Relaxed structures: Fm-3m Na2S(111) on P63/mmc GaS(0001)

4 cells of Na2S(111) on 7 of GaS(0001), with [1-10] along [5-4-10]; the film is strained by +3.4% and +3.4% in the plane and −1.9% along its normal. The learned potential PET-MAD placed the film on the substrate, for up to three pairs of terminations. DFT then relaxed up to 6 Å on each side of the interface, with the rest of the substrate held and the rest of the film rigid, and the same atoms of each slab alone.

The interface (42 Ga, 40 Na and 62 S atoms), relaxed in r2SCAN+rVV10:
144
Lattice="-1.7892 9.2969 0 -7.1568 -6.198 0 0 0 53.76" pbc="T T F"
S -7.157 -4.129 7.278
S -5.368 -1.03 7.278
S -1.789 -1.03 7.278
S -7.157 2.069 7.278
S -3.578 2.069 7.278
S -5.367 5.168 7.278
S -1.789 5.168 7.278
Ga -7.157 -2.063 8.358
Ga -3.579 -2.063 8.358
Ga -5.368 1.036 8.358
Ga -1.789 1.036 8.358
Ga -7.157 4.135 8.358
Ga -3.579 4.135 8.358
Ga -1.789 7.234 8.358
Ga -7.155 -2.067 10.804
Ga -3.576 -2.066 10.804
Ga -5.366 1.032 10.804
Ga -1.787 1.032 10.804
Ga -7.155 4.131 10.804
Ga -3.576 4.131 10.804
Ga -1.787 7.23 10.804
S -7.157 -4.132 11.88
S -5.368 -1.033 11.88
S -1.789 -1.033 11.88
S -7.157 2.066 11.88
S -3.578 2.066 11.88
S -5.368 5.165 11.88
S -1.789 5.165 11.88
S -7.157 -2.066 15.031
S -3.578 -2.066 15.031
S -5.368 1.033 15.031
S -1.789 1.033 15.031
S -7.157 4.132 15.031
S -3.578 4.132 15.031
S -1.789 7.231 15.031
Ga -7.157 -4.132 16.105
Ga -5.368 -1.033 16.105
Ga -1.789 -1.033 16.105
Ga -7.157 2.066 16.105
Ga -3.578 2.066 16.105
Ga -5.368 5.165 16.105
Ga -1.789 5.165 16.105
Ga -7.157 -4.132 18.542
Ga -5.368 -1.033 18.542
Ga -1.789 -1.033 18.542
Ga -7.157 2.066 18.542
Ga -3.578 2.066 18.542
Ga -5.368 5.165 18.542
Ga -1.789 5.165 18.542
S -7.157 -2.066 19.615
S -3.578 -2.066 19.615
S -5.368 1.033 19.615
S -1.789 1.033 19.615
S -7.157 4.132 19.615
S -3.578 4.132 19.615
S -1.789 7.231 19.615
S -7.157 -4.132 22.767
S -5.368 -1.033 22.767
S -1.789 -1.033 22.767
S -7.157 2.066 22.767
S -3.578 2.066 22.767
S -5.368 5.165 22.767
S -1.789 5.165 22.767
Ga -7.157 -2.068 23.847
Ga -3.577 -2.064 23.835
Ga -5.365 1.03 23.836
Ga -1.793 1.032 23.837
Ga -7.158 4.132 23.834
Ga -3.579 4.135 23.841
Ga -1.788 7.233 23.841
Ga -7.148 -2.076 26.294
Ga -3.574 -2.066 26.269
Ga -5.361 1.035 26.27
Ga -1.798 1.024 26.275
Ga -7.154 4.126 26.262
Ga -3.596 4.133 26.28
Ga -1.785 7.247 26.281
S -1.791 5.169 27.338
S -7.159 -4.153 27.351
S -5.361 -1.035 27.36
S -1.787 -1.035 27.369
S -7.139 2.068 27.351
S -3.583 2.075 27.361
S -5.383 5.17 27.353
Na -4.396 -2.163 30.202
Na -0.807 0.939 30.207
Na -5.284 2.483 30.201
Na -1.708 5.581 30.271
S -7.07 -2.676 31.01
S -3.497 0.415 30.994
S -7.977 1.973 31.017
S -4.387 5.062 31.014
Na -6.172 -0.095 31.922
Na -2.602 2.99 31.921
Na -7.073 4.552 31.926
Na -3.504 7.655 31.919
Na -7.073 -2.678 33.801
Na -3.496 0.418 33.798
Na -7.972 1.97 33.805
Na -4.388 5.066 33.803
S -6.179 -0.096 34.699
S -2.6 2.999 34.699
S -7.074 4.552 34.702
S -3.498 7.65 34.7
Na -4.39 -2.163 35.588
Na -0.812 0.936 35.588
Na -5.285 2.485 35.588
Na -1.707 5.584 35.588
Na -6.179 -0.098 37.474
Na -2.601 3.001 37.474
Na -7.074 4.551 37.474
Na -3.495 7.65 37.474
S -4.391 -2.163 38.364
S -0.813 0.936 38.364
S -5.286 2.485 38.364
S -1.707 5.584 38.364
Na -7.074 -2.68 39.255
Na -3.496 0.419 39.255
Na -7.969 1.969 39.255
Na -4.39 5.068 39.255
Na -4.39 -2.163 41.141
Na -0.812 0.935 41.141
Na -5.285 2.485 41.141
Na -1.706 5.584 41.141
S -7.075 -2.679 42.031
S -3.496 0.419 42.031
S -7.969 1.969 42.031
S -4.391 5.068 42.031
Na -6.182 -0.099 42.918
Na -2.604 3 42.918
Na -7.077 4.55 42.918
Na -3.499 7.649 42.918
Na -7.068 -2.678 44.784
Na -3.49 0.421 44.784
Na -7.963 1.971 44.784
Na -4.385 5.07 44.784
S -6.174 -0.097 45.711
S -2.595 3.002 45.711
S -7.068 4.552 45.711
S -3.49 7.651 45.711
Na -4.389 -2.163 46.481
Na -0.81 0.936 46.481
Na -5.283 2.486 46.481
Na -1.705 5.585 46.481

The strained slab of Fm-3m Na2S(111) alone (40 Na and 20 S atoms), relaxed in r2SCAN+rVV10:
60
Lattice="-1.7892 9.2969 0 -7.1568 -6.198 0 0 0 30.24" pbc="T T F"
Na -4.389 -2.164 7.01
Na -0.81 0.935 7.01
Na -5.283 2.484 7.01
Na -1.705 5.583 7.01
S -7.071 -2.682 7.782
S -3.493 0.417 7.782
S -7.966 1.967 7.782
S -4.388 5.066 7.782
Na -6.179 -0.1 8.709
Na -2.6 2.999 8.709
Na -7.073 4.549 8.709
Na -3.495 7.648 8.709
Na -7.074 -2.681 10.572
Na -3.496 0.418 10.572
Na -7.969 1.968 10.572
Na -4.39 5.067 10.572
S -6.177 -0.098 11.464
S -2.599 3.001 11.464
S -7.072 4.551 11.464
S -3.494 7.65 11.464
Na -4.39 -2.163 12.337
Na -0.812 0.936 12.337
Na -5.285 2.486 12.337
Na -1.706 5.585 12.337
Na -6.179 -0.097 14.223
Na -2.6 3.002 14.223
Na -7.074 4.551 14.223
Na -3.495 7.65 14.223
S -4.391 -2.163 15.113
S -0.812 0.936 15.113
S -5.285 2.486 15.113
S -1.707 5.585 15.113
Na -7.074 -2.679 16.004
Na -3.496 0.42 16.004
Na -7.969 1.969 16.004
Na -4.39 5.068 16.004
Na -4.39 -2.163 17.89
Na -0.811 0.936 17.89
Na -5.284 2.485 17.89
Na -1.706 5.584 17.89
S -7.074 -2.679 18.78
S -3.496 0.42 18.78
S -7.969 1.969 18.78
S -4.391 5.068 18.78
Na -6.182 -0.099 19.667
Na -2.604 3 19.667
Na -7.077 4.55 19.667
Na -3.498 7.649 19.667
Na -7.068 -2.678 21.533
Na -3.49 0.421 21.533
Na -7.963 1.971 21.533
Na -4.384 5.07 21.533
S -6.173 -0.096 22.46
S -2.595 3.003 22.46
S -7.068 4.552 22.46
S -3.49 7.651 22.46
Na -4.388 -2.162 23.23
Na -0.81 0.937 23.23
Na -5.283 2.486 23.23
Na -1.705 5.585 23.23
